Relaxed surfaces of Mo3Ta2Te10 (C2/m)

Miller indices refer to the conventional cell with roughly a = 15.0 Å, b = 3.6 Å, c = 14.7 Å, beta = 95.5°. A slab's termination, or an adsorbate's site, needn't be the most stable one. Unless it was free, the lattice is the bulk crystal's, which may come from another functional.

A (20-1) slab (6 Mo, 4 Ta and 20 Te atoms), relaxed in r2SCAN+D4:
30
Lattice="3.6137 0 0 1.8068 15.9014 0 0 0 25.931" pbc="T T F"
Te 3.614 4.542 7.548
Te 3.614 11.059 7.458
Te 1.807 14.07 7.614
Te 1.807 1.414 8.105
Te 1.807 7.732 8.079
Ta 1.807 10.33 9.371
Mo 1.807 3.942 9.475
Mo 3.614 13.066 9.495
Mo 3.614 6.233 9.642
Ta 1.807 15.755 9.67
Te 3.614 8.792 10.905
Te 3.614 2.418 10.988
Te 1.807 12.065 11.365
Te 1.807 5.633 11.569
Te 3.614 15.026 11.566
Te 1.807 1.738 14.362
Te 1.807 8.246 14.365
Te 3.614 11.207 14.566
Te 3.614 4.952 14.944
Te 1.807 14.48 15.026
Mo 3.614 1.138 16.289
Ta 3.614 7.517 16.262
Mo 1.807 10.206 16.436
Mo 1.807 3.429 16.456
Ta 3.614 12.942 16.56
Te 1.807 5.956 17.826
Te 3.614 15.541 17.852
Te 3.614 9.202 18.317
Te 3.614 2.829 18.383
Te 1.807 12.213 18.473

A (311) slab (15 Mo, 10 Ta and 50 Te atoms), relaxed in r2SCAN+D4 with the first 15 atoms held:
75
Lattice="9.2326 0 0 0.9692 15.1789 0 0 0 26.915" pbc="T T F"
Te 6.588 4.34 13.118
Te 1.48 10.362 13.138
Ta 3.9 3.447 13.181
Mo 8.04 9.499 13.221
Te 4.888 0.992 13.293
Te 1.188 3.42 13.448
Te 9.099 7.035 13.383
Mo 2.122 0.725 13.457
Te 5.346 9.593 13.532
Te 4.025 13.209 13.467
Te 8.588 0.458 13.622
Mo 6.405 7.129 13.694
Ta 1.313 13.182 13.734
Te 3.732 6.267 13.777
Te 7.857 12.289 13.797
Te 1.046 6.306 6.793
Te 5.309 12.06 6.946
Te 7.882 14.965 7.041
Te 8.851 2.684 7.081
Te 3.71 8.842 7.126
Te 5.402 5.036 7.735
Te 3.664 1.95 7.907
Ta 8.065 5.051 7.913
Te 7.869 7.948 8.033
Te 9.563 11.173 7.988
Te 2.741 13.915 8.03
Mo 6.342 2.452 8.126
Mo 2.977 11.143 8.146
Ta 5.525 14.587 8.063
Mo 1.314 8.688 8.199
Ta 5.982 4.172 10.353
Te 8.782 5.012 10.436
Te 7.036 1.67 10.51
Te 1.907 7.744 10.547
Mo 0.806 10.248 10.509
Te 3.287 4.227 10.614
Te 3.66 10.946 10.575
Te 6.061 13.982 10.568
Mo 4.27 1.598 10.707
Te 7.389 10.343 10.727
Te 1.505 1.202 10.766
Te 5.758 7.038 10.925
Mo 8.433 7.863 10.883
Ta 3.297 13.859 10.892
Te 9.866 13.078 10.973
Te 4.579 3.551 15.942
Ta 1.915 2.769 16.023
Mo 6.012 8.765 16.032
Te 8.687 9.591 15.99
Te 2.738 0.248 16.149
Te 7.056 6.285 16.188
Mo 10.175 15.03 16.208
Te 8.384 2.646 16.347
Te 1.553 5.683 16.34
Te 1.926 12.402 16.301
Mo 4.406 6.381 16.406
Te 3.305 8.885 16.368
Te 7.409 14.958 16.405
Te 5.663 11.616 16.479
Ta 8.463 12.457 16.562
Mo 3.899 7.94 18.716
Mo 2.235 5.485 18.769
Mo 8.103 14.176 18.789
Ta 8.92 2.042 18.852
Te 2.471 2.714 18.885
Te 4.882 5.455 18.927
Te 6.576 8.681 18.882
Ta 6.38 11.577 19.002
Te 1.548 14.678 19.008
Te 9.043 11.593 19.18
Te 1.502 7.786 19.789
Te 5.594 13.945 19.834
Te 6.563 1.664 19.874
Te 9.136 4.569 19.969
Te 4.167 10.322 20.122

A (11-3) slab (15 Mo, 10 Ta and 50 Te atoms), relaxed in r2SCAN+D4 with the first 25 atoms held:
75
Lattice="7.6891 0 0 3.7578 17.8984 0 0 0 29.9625" pbc="T T F"
Te 5.617 15.266 13.222
Te 3.518 4.544 13.256
Te 4.02 7.996 13.271
Te 5.377 11.575 13.449
Te 3.175 0.808 13.485
Te 7.957 9.203 13.592
Te 9.513 16.334 13.627
Te 7.112 2.016 13.805
Te 7.614 5.467 13.821
Te 9.273 12.644 13.855
Ta 4.705 2.777 14.831
Mo 6.888 13.513 14.812
Mo 5.142 6.007 14.981
Ta 5.578 9.237 15.131
Mo 7.153 16.399 15.15
Te 2.669 6.547 16.142
Te 4.768 17.268 16.108
Te 3.171 9.998 16.157
Te 4.528 13.578 16.335
Te 2.326 2.81 16.37
Te 4.906 0.438 16.513
Te 7.108 11.206 16.478
Te 6.263 4.018 16.691
Te 6.765 7.469 16.707
Te 8.424 14.646 16.741
Te 6.01 0.308 7.313
Te 6.575 3.741 7.293
Te 8.231 10.98 7.354
Te 7.943 7.383 7.638
Te 9.65 14.35 7.74
Ta 7.264 5.255 9.275
Ta 9.936 16.594 9.381
Mo 6.635 1.828 9.492
Mo 8.219 9.455 9.479
Mo 8.807 12.375 9.506
Te 4.284 2.584 10.327
Te 4.949 5.982 10.328
Te 6.499 13.318 10.264
Te 5.921 9.697 10.549
Te 7.585 16.744 10.545
Te 8.916 7.088 10.746
Te 0.717 3.399 10.838
Te 10.479 14.158 10.815
Te 4.044 17.79 10.937
Te 2.32 10.576 11.062
Ta 5.542 0.81 11.945
Mo 7.671 11.567 12.014
Mo 5.929 3.946 12.156
Ta 6.482 7.291 12.239
Mo 8.016 14.409 12.258
Ta 3.801 4.723 17.724
Mo 6.025 15.503 17.704
Mo 4.354 8.068 17.806
Mo 2.612 0.447 17.948
Ta 4.741 11.204 18.017
Te 7.963 1.438 18.9
Te 9.997 12.122 19.026
Te 1.877 8.615 19.125
Te 3.562 15.755 19.148
Te 1.368 4.925 19.216
Te 4.362 2.317 19.413
Te 6.456 13.168 19.417
Te 5.334 6.032 19.634
Te 5.999 9.43 19.635
Te 7.542 16.594 19.698
Mo 2.064 2.558 20.484
Mo 3.649 10.186 20.471
Mo 5.234 17.537 20.456
Ta 4.105 13.319 20.582
Ta 3.019 6.759 20.687
Te 4.391 15.562 22.223
Te 2.34 4.631 22.325
Te 2.052 1.033 22.609
Te 4.274 11.706 22.65
Te 3.708 8.273 22.67

A (001) slab (3 Mo, 2 Ta and 10 Te atoms), relaxed in r2SCAN+D4 with the first 4 atoms held:
15
Lattice="3.6137 0 0 -1.8068 7.4738 0 0 0 27.5753" pbc="T T F"
Te 0 6.795 11.259
Te 1.807 4.577 13.289
Te 0 1.154 14.098
Ta 0 6.588 14.138
Te 1.807 2.298 7.123
Te 1.807 6.008 7.995
Mo 0 4.011 8.3
Mo 1.807 4.8 10.445
Te 0 2.782 10.638
Te 0 5.235 16.471
Mo 1.807 7.281 16.526
Te 1.807 1.913 17.037
Te 1.807 6.286 19.302
Ta 1.807 0.88 19.429
Te 0 2.481 20.709

A (112) slab (12 Mo, 8 Ta and 40 Te atoms), relaxed in r2SCAN+D4 with the first 20 atoms held:
60
Lattice="7.6891 0 0 0.3145 16.4443 0 0 0 26.3837" pbc="T T F"
Ta 2.135 4.562 11.387
Mo 5.408 11.124 11.398
Mo 0.849 1.572 11.621
Mo 4.294 8.464 11.845
Ta 7.567 15.026 11.856
Te 7.417 4.026 12.546
Te 1.934 7.159 12.632
Te 3.023 10.701 12.62
Te 5.188 13.692 12.624
Te 6.066 0.813 12.652
Te 2.473 0.759 13.732
Te 3.665 4.324 13.76
Te 5.83 7.316 13.764
Te 6.919 10.857 13.752
Te 1.436 13.99 13.837
Ta 1.286 2.99 14.528
Mo 4.559 9.552 14.539
Mo 0 0 14.762
Mo 3.445 6.892 14.986
Ta 6.718 13.454 14.997
Te 2.327 1.008 7.085
Te 3.816 4.149 7.093
Te 4.688 7.946 7.1
Te 7.054 10.824 7.123
Te 0.378 14.312 7.143
Ta 3.153 6.187 8.613
Ta 0.504 0.127 8.704
Mo 1.866 3.31 8.815
Mo 5.189 10.077 8.829
Mo 6.463 12.746 8.797
Te 0.626 5.733 9.32
Te 7.014 2.446 9.37
Te 2.722 8.927 9.418
Te 5.988 15.41 9.44
Te 3.94 12.358 9.476
Te 3.396 2.285 10.638
Te 6.676 8.85 10.588
Te 4.694 5.822 10.708
Te 2.296 15.567 10.651
Te 0.305 12.277 10.772
Te 0.859 5.739 15.612
Te 6.557 2.449 15.733
Te 4.159 12.195 15.676
Te 5.456 15.731 15.746
Te 2.177 9.166 15.796
Te 2.865 2.606 16.944
Te 4.913 5.659 16.908
Te 6.131 9.09 16.965
Te 1.838 15.57 17.014
Te 0.538 12.284 17.064
Mo 2.39 5.271 17.587
Mo 3.664 7.939 17.555
Mo 6.987 14.707 17.569
Ta 0.345 1.445 17.68
Ta 5.7 11.829 17.771
Te 0.785 3.704 19.241
Te 6.212 0.564 19.299
Te 1.799 7.193 19.261
Te 4.165 10.07 19.283
Te 5.037 13.867 19.29

A (31-5) slab (18 Mo, 12 Ta and 60 Te atoms), relaxed in r2SCAN+D4 with the first 46 atoms held:
90
Lattice="9.2326 0 0 -2.5281 20.1602 0 0 0 31.0204" pbc="T T F"
Te 2.969 12.002 12.176
Te 8.876 1.176 12.901
Mo 5.695 4.364 12.87
Te 5.959 17.664 12.899
Mo 6.182 1.49 12.989
Te 3.001 4.677 12.957
Te 3.39 8.35 12.96
Te 6.38 14.012 13.683
Ta 3.27 17.238 13.686
Te 3.509 1.096 13.761
Te 0.558 17.448 13.851
Mo 3.614 14.007 13.996
Te 6.669 10.567 14.141
Te 6.247 6.759 14.232
Ta 3.957 10.777 14.307
Te 0.847 14.003 14.31
Te 6.754 3.177 15.035
Mo 3.573 6.365 15.003
Te 3.837 19.665 15.032
Mo 4.06 3.491 15.123
Te 0.88 6.678 15.091
Te 1.269 10.351 15.094
Te 4.259 16.013 15.817
Ta 1.149 19.239 15.819
Te 1.387 3.097 15.894
Te -1.564 19.449 15.985
Mo 1.492 16.009 16.13
Te 4.548 12.568 16.275
Te 4.125 8.76 16.366
Ta 1.835 12.778 16.441
Te -1.275 16.004 16.444
Mo 1.452 8.366 17.137
Te 4.244 1.506 17.166
Te 4.632 5.178 17.169
Te 7.991 8.68 17.225
Te -0.853 12.352 17.228
Mo 1.939 5.492 17.257
Ta 1.555 1.08 17.953
Te 8.498 5.098 18.028
Te 2.137 18.014 17.95
Te 8.075 1.29 18.119
Mo -0.63 18.01 18.264
Te 2.426 14.569 18.409
Te 2.003 10.761 18.499
Ta -0.286 14.779 18.575
Te 5.836 18.005 18.577
Te -1.14 11.593 7.725
Te 7.823 8.057 7.99
Te 8.04 0.732 8.814
Te 8.683 4.367 9.107
Te 4.758 13.431 9.563
Te 5.579 17.423 9.611
Ta 7.39 13.094 9.706
Mo 7.607 9.878 10.035
Te 4.984 9.995 9.995
Ta 7.806 6.724 10.243
Te -1.098 15.556 10.323
Te 5.24 6.323 10.709
Mo 7.712 2.395 10.83
Te 5.121 2.729 10.782
Mo 5.234 19.687 11.11
Ta 5.439 15.246 11.536
Te 2.733 19.3 11.555
Te -0.636 11.841 11.682
Te 2.735 15.462 11.685
Mo 5.806 11.91 11.814
Te -0.401 8.416 12.026
Te 8.449 4.681 12.203
Ta 6.065 8.79 12.173
Mo -0.593 10.368 19.244
Te 6.189 14.392 19.24
Te 2.536 7.148 19.307
Mo -0.11 7.449 19.341
Te 5.928 10.69 19.253
Te 2.421 3.514 19.427
Ta -0.147 3.065 19.883
Te 0.127 19.994 20.107
Mo -2.477 20.079 20.153
Te 6.5 7.013 20.596
Te 0.268 16.576 20.604
Te 0.217 12.738 20.713
Ta 6.863 16.746 20.709
Mo 6.923 12.407 21.025
Mo 7.174 9.497 21.269
Te 0.504 9.057 21.44
Te -0.37 5.461 21.453
Te 8.869 1.773 22.155
Te 6.18 14.666 22.458
Te 6.405 18.514 22.544
Te 6.774 11.088 23.304

A (201) slab (6 Mo, 4 Ta and 20 Te atoms), relaxed in r2SCAN+D4:
30
Lattice="3.6137 0 0 -1.8068 17.1877 0 0 0 29.7905" pbc="T T F"
Te 0 2.368 7.393
Te 1.807 9.644 8.982
Ta 1.807 1.936 9.389
Te 0 16.524 9.688
Mo 0 9.381 11.029
Te 0 6.736 11.111
Te 0 2.854 11.233
Mo 1.807 17.156 11.778
Te 1.807 14.362 11.876
Te 1.807 10.595 12.623
Mo 1.807 7.882 12.779
Te 1.807 0.992 13.555
Ta 0 15.499 13.599
Te 1.807 5.294 14.003
Te 0 8.135 14.898
Te 0 12.921 14.893
Te 1.807 15.763 15.787
Te 0 2.877 16.235
Ta 0 5.558 16.192
Mo 1.807 13.175 17.012
Te 1.807 10.461 17.168
Te 1.807 6.694 17.915
Mo 1.807 3.901 18.012
Te 1.807 1.015 18.557
Te 0 14.321 18.68
Mo 0 11.675 18.762
Te 0 4.532 20.102
Ta 0 1.933 20.402
Te 1.807 11.412 20.809
Te 1.807 1.501 22.398

A (111) slab (12 Mo, 8 Ta and 40 Te atoms), relaxed in r2SCAN+D4 with the first 24 atoms held:
60
Lattice="7.6891 0 0 -0.5346 15.2004 0 0 0 28.8434" pbc="T T F"
Te 2.174 9.138 11.813
Ta 1.286 2.877 11.875
Te 0.587 12.608 12.325
Te 1.084 5.675 12.557
Mo 0 0 12.723
Te 6.07 9.525 12.888
Te 6.568 2.592 13.121
Te 4.981 6.062 13.632
Ta 5.868 12.323 13.57
Mo 3.71 8.411 13.928
Te 4.682 14.67 13.887
Te 2.816 3.135 14.246
Te 3.49 11.177 14.597
Mo 2.596 5.901 14.915
Te 1.089 14.841 14.956
Te 1.324 8.249 15.212
Ta 0.437 1.988 15.273
Te -0.262 11.719 15.723
Te 0.235 4.786 15.955
Mo 6.305 14.311 16.121
Te 5.221 8.636 16.287
Te 5.718 1.703 16.519
Te 4.132 5.173 17.03
Ta 5.019 11.434 16.968
Te 4.43 5.123 7.13
Te 2.855 1.739 7.65
Te 3.581 9.702 8.12
Te 1.129 13.754 8.476
Mo 3.913 7.208 8.61
Ta 2.395 4.062 8.865
Te 6.694 10.67 9.18
Te 1.525 6.73 9.372
Mo 1.054 1.147 9.596
Te 7.52 3.601 9.598
Ta 6.905 13.207 10.154
Te 6.198 0.386 10.299
Te 5.795 6.895 10.376
Mo 4.528 9.244 10.619
Te 3.864 3.9 11.007
Te 4.438 12.075 11.095
Te 2.553 0.493 11.607
Mo 3.392 6.742 11.562
Te 3.753 13.818 17.236
Mo 2.913 7.569 17.282
Te 1.868 2.237 17.748
Te 2.441 10.412 17.836
Mo 1.777 5.067 18.224
Te 0.51 7.417 18.468
Te 0.108 13.925 18.544
Ta 7.089 1.104 18.689
Te 6.474 10.71 19.245
Mo 5.252 13.165 19.247
Te 4.78 7.582 19.471
Te 7.301 3.642 19.664
Ta 3.91 10.249 19.978
Mo 2.392 7.103 20.234
Te 5.177 0.557 20.367
Te 2.725 4.61 20.723
Te 3.45 12.572 21.194
Te 1.875 9.188 21.714

A (11-5) slab (18 Mo, 12 Ta and 60 Te atoms), relaxed in r2SCAN+D4 with the first 38 atoms held:
90
Lattice="7.6891 0 0 2.0595 22.6507 0 0 0 30.6224" pbc="T T F"
Te 7.001 7.227 12.391
Te 3.208 8.364 12.51
Ta 2.157 12.868 12.569
Te 7.81 16.847 12.875
Te 4.218 17.883 13.187
Ta 2.182 21.863 13.493
Te 6.761 3.716 13.551
Te 2.968 4.853 13.671
Mo 0.848 8.814 13.967
Te 7.467 13.293 14.049
Te 3.716 14.542 14.051
Mo 1.745 18.701 14.171
Te 5.404 0.209 14.291
Te 1.652 1.459 14.293
Mo 0.583 5.937 14.375
Te 6.151 9.899 14.671
Te 2.359 11.035 14.791
Ta 8.997 15.539 14.849
Te 6.961 19.519 15.155
Te 3.369 20.555 15.467
Ta 6.962 1.884 15.773
Te 5.911 6.388 15.832
Te 2.119 7.524 15.951
Mo 7.687 11.486 16.247
Te 6.618 15.964 16.329
Te 2.867 17.214 16.331
Mo 8.585 21.373 16.451
Te 4.555 2.881 16.572
Te 0.803 4.131 16.574
Mo 7.423 8.609 16.656
Te 5.302 12.57 16.951
Te 1.51 13.707 17.071
Ta 8.148 18.211 17.13
Te 6.112 22.19 17.436
Te 0.46 0.576 17.747
Ta 6.113 4.556 18.053
Te 5.062 9.06 18.112
Te 1.27 10.196 18.232
Te 3.614 14.633 7.379
Te 1.751 1.887 7.8
Te 2.584 11.346 8.127
Te 3.263 21.115 8.978
Ta 3.872 16.406 9.238
Te 1.844 7.838 9.324
Te 5.373 18.56 9.281
Mo 2.355 3.585 9.682
Te 9.175 17.479 9.697
Te 3.857 5.769 9.849
Mo 3.311 13.291 9.939
Te 7.733 4.696 10.129
Mo 1.894 0.774 10.193
Ta 2.693 10.277 10.519
Te 8.615 14.164 10.522
Te 5.133 15.012 11.068
Ta 3.131 19.179 11.138
Te 7.304 1.15 11.297
Te 3.763 2.197 11.451
Mo 1.663 6.186 11.727
Te 8.069 10.661 11.719
Te 4.546 11.697 11.811
Mo 2.605 15.917 11.876
Te 8.412 20.169 11.923
Te 4.635 21.397 12.019
Mo 1.359 3.303 12.135
Mo 6.911 14.12 18.488
Te 5.695 18.677 18.603
Mo 5.665 1.506 18.747
Te 1.917 19.905 18.7
Te 3.724 5.726 18.811
Te 7.89 6.762 18.903
Mo 6.608 11.237 18.895
Te 4.508 15.226 19.171
Te 8.655 16.274 19.326
Ta 7.198 20.894 19.485
Te 3.138 2.411 19.554
Te 7.344 3.259 20.101
Ta 5.577 7.146 20.103
Mo 6.376 16.649 20.43
Te 8.227 12.727 20.493
Mo 4.959 4.132 20.684
Te 4.414 11.654 20.773
Mo 5.916 13.839 20.94
Te 8.844 22.595 20.926
Te 6.427 9.585 21.298
Te 4.957 21.513 21.341
Ta 4.398 1.017 21.385
Te 7.067 18.959 21.645
Te 5.687 6.077 22.495
Te 6.52 15.536 22.822
Te 4.656 2.791 23.244

A (314) slab (18 Mo, 12 Ta and 60 Te atoms), relaxed in r2SCAN+D4 with the first 34 atoms held:
90
Lattice="9.2326 0 0 -1.8985 19.3243 0 0 0 29.0591" pbc="T T F"
Te 8.298 2.425 12.139
Te 4.467 3.396 12.248
Ta 3.434 14.86 12.239
Mo 8.04 9.881 12.383
Te 5.346 9.829 12.705
Te 1.48 10.692 12.689
Te 2.446 17.114 13.218
Mo 5.212 17.426 13.188
Te -1.254 17.739 13.158
Te 1.61 4.836 13.687
Te 6.977 5.7 13.671
Mo 4.283 5.647 13.993
Ta 8.889 0.668 14.138
Te 7.857 12.133 14.128
Te 4.025 13.104 14.237
Te 6.177 0.527 14.365
Te 2.345 1.498 14.474
Ta 1.313 12.962 14.465
Mo 5.918 7.984 14.61
Te 3.225 7.931 14.931
Te -0.641 8.794 14.915
Te 0.324 15.217 15.444
Mo 3.091 15.529 15.414
Te 5.857 15.841 15.384
Te 8.721 2.939 15.913
Te 4.855 3.802 15.897
Mo 2.162 3.749 16.219
Te 5.735 10.235 16.354
Ta 4.869 18.095 16.364
Te 1.903 11.206 16.463
Te 2.157 17.953 16.591
Ta -0.809 11.065 16.691
Te -1.675 18.924 16.7
Mo 3.797 6.086 16.836
Te 2.476 0.123 6.949
Te 5.411 17.49 7.174
Ta -1.66 18.794 8.065
Te 4.507 2.748 8.209
Te 8.534 1.864 8.711
Te 1.589 9.723 8.859
Mo 2.008 2.058 9.126
Te 6.011 8.473 9.058
Te 3.129 15.568 9.433
Te 6.371 5.673 9.534
Mo -0.823 9.362 9.824
Te -0.903 16.947 9.839
Te 1.136 4.543 9.921
Ta 5.58 16.792 9.881
Ta 3.796 4.55 9.999
Te 3.34 12.772 10.115
Mo 0.75 11.655 10.456
Te 7.341 11.737 10.46
Mo 0.18 0.173 10.767
Te 2.898 0.339 10.919
Te 4.71 18.999 10.936
Te 3.616 7.004 11.433
Te -0.193 7.48 11.505
Mo 6.33 7.527 11.814
Ta 1.77 2.6 11.866
Te 0.694 14.125 11.884
Te 6.117 15.01 11.891
Te 6.527 6.707 17.144
Te 1.145 6.084 17.207
Mo 0.948 13.588 17.577
Te 7.389 13.359 17.679
Te 3.692 14.013 17.691
Te 6.518 1.295 17.924
Te 2.783 1.9 18.105
Mo 0.093 1.883 18.344
Ta 6.389 9.14 18.625
Te -0.19 9.14 18.666
Ta 2.722 16.3 18.666
Te -0.014 16.074 18.773
Mo 1.769 4.188 18.998
Te 3.778 8.032 19.014
Te 5.428 16.973 19.009
Te 8.332 4.278 19.284
Mo -1.104 11.62 19.475
Te 4.19 5.296 19.585
Te 1.623 11.866 19.758
Mo 7.169 0.215 20.134
Te -1.304 19.28 20.23
Te 5.664 10.934 20.423
Ta 0.694 14.209 20.523
Te 2.794 18.522 20.534
Mo -0.212 2.375 20.94
Te 2.829 15.29 21.531
Te 2.126 3.185 21.698
Te 7.731 13.519 21.692
Te 6.677 1.983 22.046

A (40-1) slab (9 Mo, 6 Ta and 30 Te atoms), relaxed in r2SCAN+D4 with the first 19 atoms held:
45
Lattice="3.6137 0 0 1.8068 29.7726 0 0 0 28.4812" pbc="T T F"
Mo 3.614 20.908 11.807
Te 3.614 11.908 11.927
Te 1.807 25.946 12.111
Ta 1.807 16.981 12.996
Te 1.807 8.818 13.296
Te 3.614 5.588 13.48
Mo 3.614 14.306 13.472
Te 3.614 23.023 13.464
Te 1.807 19.793 13.648
Ta 1.807 11.63 13.948
Te 1.807 2.665 14.833
Te 3.614 16.703 15.017
Mo 3.614 7.703 15.137
Te 1.807 29.154 15.116
Mo 1.807 5.441 15.499
Te 1.807 13.763 15.52
Te 3.614 26.214 15.618
Te 3.614 10.479 15.803
Ta 3.614 1.514 16.687
Te 1.807 0.533 7.796
Te 3.614 4.338 7.84
Te 1.807 27.245 8.193
Ta 1.807 2.772 9.153
Te 3.614 24.268 9.587
Te 1.807 21.045 9.795
Mo 1.807 29.517 9.833
Ta 3.614 27.092 10.246
Te 3.614 18.123 11.11
Te 3.614 2.366 11.171
Te 1.807 14.856 11.408
Mo 1.807 23.167 11.455
Te 3.614 29.233 11.861
Te 1.807 23.184 16.888
Te 3.614 19.858 17.034
Te 1.807 7.573 17.152
Mo 3.614 28.595 17.179
Te 3.614 4.337 17.362
Ta 1.807 25.95 17.63
Te 1.807 1.246 18.713
Mo 3.614 22.028 18.677
Mo 1.807 19.757 19.035
Te 1.807 28.062 19.245
Te 3.614 24.784 19.506
Te 3.614 18.214 20.415
Te 1.807 21.837 20.687

A (110) slab (12 Mo, 8 Ta and 40 Te atoms), relaxed in r2SCAN+D4 with the first 24 atoms held:
60
Lattice="7.6891 0 0 -1.3838 14.7093 0 0 0 29.9196" pbc="T T F"
Te 5.718 2.534 12.239
Mo 5.456 14.629 12.451
Te -1.111 12.015 12.663
Te 0.475 8.521 12.967
Te 1.967 3.322 13.209
Mo 1.747 6.168 13.221
Te 2.983 14.383 13.707
Te 4.372 9.146 13.923
Ta 4.17 12.026 13.94
Ta 7.277 2.444 14.473
Te 7.075 5.324 14.49
Te 0.774 0.087 14.707
Mo 2.011 8.302 15.193
Te 1.791 11.148 15.204
Te 3.283 5.949 15.446
Te 4.869 2.454 15.751
Mo 4.607 14.55 15.962
Te 5.729 11.935 16.174
Te -0.374 8.441 16.478
Te 1.117 3.242 16.721
Mo 0.897 6.088 16.732
Te 2.134 14.303 17.218
Te 3.523 9.066 17.435
Ta 3.321 11.946 17.452
Te 1.865 0.701 7.058
Te 1.733 5.592 7.178
Ta 1.336 3.093 7.968
Te -0.699 12.378 8.595
Te 6.512 2.864 8.703
Mo 0.065 0.387 9.202
Te 1.87 8.495 9.296
Te 3.043 3.305 9.941
Mo 2.286 6.031 9.984
Te 4.989 9.429 10.021
Te 3.878 14.483 10.06
Ta 5.153 12.14 10.443
Ta 0.439 2.54 10.974
Te 0.012 5.514 11.064
Te 1.663 0.139 11.236
Te 2.701 11.259 11.611
Mo 2.824 8.386 11.773
Te 4.108 6.056 11.918
Ta 6.483 2.306 17.857
Te 6.115 5.227 17.999
Te 6.218 14.626 18.362
Te 0.753 11.141 18.521
Mo 1.211 8.255 18.721
Te 2.335 5.77 18.994
Mo 3.684 14.121 19.318
Te 6.433 8.379 19.745
Te 4.792 11.685 19.813
Te 4.648 2.253 19.862
Mo -0.028 6.031 20.111
Te 7.327 3.22 20.518
Ta 2.22 11.449 20.646
Te 3.035 8.728 20.866
Te 1.827 14.017 21.292
Mo 0.584 8.414 21.579
Te 0.065 10.832 22.451
Te 0.544 6.072 22.707
